Relaxed crystal structures

BaMgPt2O6 (P-31m), relaxed in r2SCAN:
{"group": "P-31m", "cell": {"a": 5.251, "c": 6.282}, "sites": [["Ba", "1b", 0, 0, 0.5], ["Mg", "1a", 0, 0, 0], ["Pt", "2c", "1/3", "2/3", 0], ["O", "6k", 0.3392, 0, 0.1684]]}

BaMgPt2O6 (C2/m), relaxed in r2SCAN:
{"group": "C2/m", "cell": {"a": 5.358, "b": 9.14, "c": 6.403, "beta": 106.15}, "sites": [["Ba", "2d", 0, 0.5, 0.5], ["Mg", "2a", 0, 0, 0], ["Pt", "4g", 0, 0.3323, 0], ["O", "4i", 0.7157, 0, 0.1663], ["O", "8j", 0.2282, 0.1695, 0.1678]]}

BaMgSn2O6 (C2/m), relaxed in r2SCAN:
{"group": "C2/m", "cell": {"a": 5.421, "b": 9.336, "c": 6.695, "beta": 108.63}, "sites": [["Ba", "2d", 0, 0.5, 0.5], ["Mg", "2a", 0, 0, 0], ["Sn", "4g", 0, 0.3319, 0], ["O", "4i", 0.7191, 0, 0.1747], ["O", "8j", 0.2364, 0.1667, 0.1669]]}

BaMgNi2O6 (R-3), relaxed in r2SCAN:
{"group": "R-3", "cell": {"a": 4.94, "c": 18.911}, "sites": [["Ba", "3b", 0, 0, 0.5], ["Mg", "3a", 0, 0, 0], ["Ni", "6c", 0, 0, 0.3319], ["O", "18f", 0.3565, -0.0019, 0.053]]}

BaMgPt2O6 (P63/mcm), relaxed in r2SCAN:
{"group": "P6_3/mcm", "cell": {"a": 5.251, "c": 12.551}, "sites": [["Ba", "2a", 0, 0, 0.25], ["Mg", "2b", 0, 0, 0], ["Pt", "4d", "1/3", "2/3", 0], ["O", "12k", 0.3391, 0, 0.0843]]}

BaMgMn2O6 (P-31m), relaxed in r2SCAN:
{"group": "P-31m", "cell": {"a": 4.976, "c": 6.231}, "sites": [["Ba", "1b", 0, 0, 0.5], ["Mg", "1a", 0, 0, 0], ["Mn", "2c", "1/3", "2/3", 0], ["O", "6k", 0.3535, 0, 0.1645]]}

BaMgPdPtO6 (P-31m), relaxed in r2SCAN:
{"group": "P-31m", "cell": {"a": 5.212, "c": 12.574}, "sites": [["Ba", "2e", 0, 0, 0.2506], ["Mg", "1a", 0, 0, 0], ["Mg", "1b", 0, 0, 0.5], ["Pt", "2c", "1/3", "2/3", 0], ["Pd", "2d", "1/3", "2/3", 0.5], ["O", "6k", 0.339, 0, 0.085], ["O", "6k", 0.3409, 0, 0.4157]]}

BaMgPd2O6 (P-31m), relaxed in r2SCAN:
{"group": "P-31m", "cell": {"a": 5.172, "c": 6.302}, "sites": [["Ba", "1b", 0, 0, 0.5], ["Mg", "1a", 0, 0, 0], ["Pd", "2c", "1/3", "2/3", 0], ["O", "6k", 0.3408, 0, 0.1697]]}

BaMgPt2O6 (Cmcm), relaxed in r2SCAN:
{"group": "Cmcm", "cell": {"a": 9.141, "b": 5.356, "c": 12.287}, "sites": [["Ba", "4c", 0, 0.3364, 0.25], ["Mg", "4a", 0, 0, 0], ["Pt", "8e", 0.3322, 0, 0], ["O", "8f", 0, 0.6602, 0.0833], ["O", "16h", 0.1695, 0.1723, 0.084]]}

BaMgPt2O6 (Pnma), relaxed in r2SCAN:
{"group": "Pnma", "cell": {"a": 9.749, "b": 9.229, "c": 11.356}, "sites": [["Ba", "8d", 0.7601, 0.5543, 0.6625], ["Mg", "4c", 0.414, 0.25, 0.1014], ["Mg", "4c", 0.4363, 0.25, 0.6219], ["Pt", "8d", 0.4141, 0.583, 0.097], ["Pt", "8d", 0.4444, 0.5822, 0.6096], ["O", "4c", 0.1857, 0.25, 0.1468], ["O", "8d", 0.1992, 0.582, 0.1392], ["O", "4c", 0.1228, 0.25, 0.4859], ["O", "8d", 0.1006, 0.5887, 0.4821], ["O", "4c", 0.554, 0.25, 0.7917], ["O", "8d", 0.5255, 0.5842, 0.7879], ["O", "4c", 0.426, 0.25, 0.4207], ["O", "8d", 0.4306, 0.5866, 0.4341]]}

BaMgPt2O6 (C2221), relaxed in r2SCAN:
{"group": "C222_1", "cell": {"a": 9.24, "b": 5.298, "c": 12.281}, "sites": [["Ba", "4b", 0, 0.3343, 0.25], ["Mg", "4a", 0.3313, 0, 0], ["Pt", "4a", 0.0016, 0, 0], ["Pt", "4a", 0.6694, 0, 0], ["O", "8c", 0.3358, 0.6599, 0.084], ["O", "8c", 0.5056, 0.1685, 0.0832], ["O", "8c", 0.1648, 0.1696, 0.0842]]}
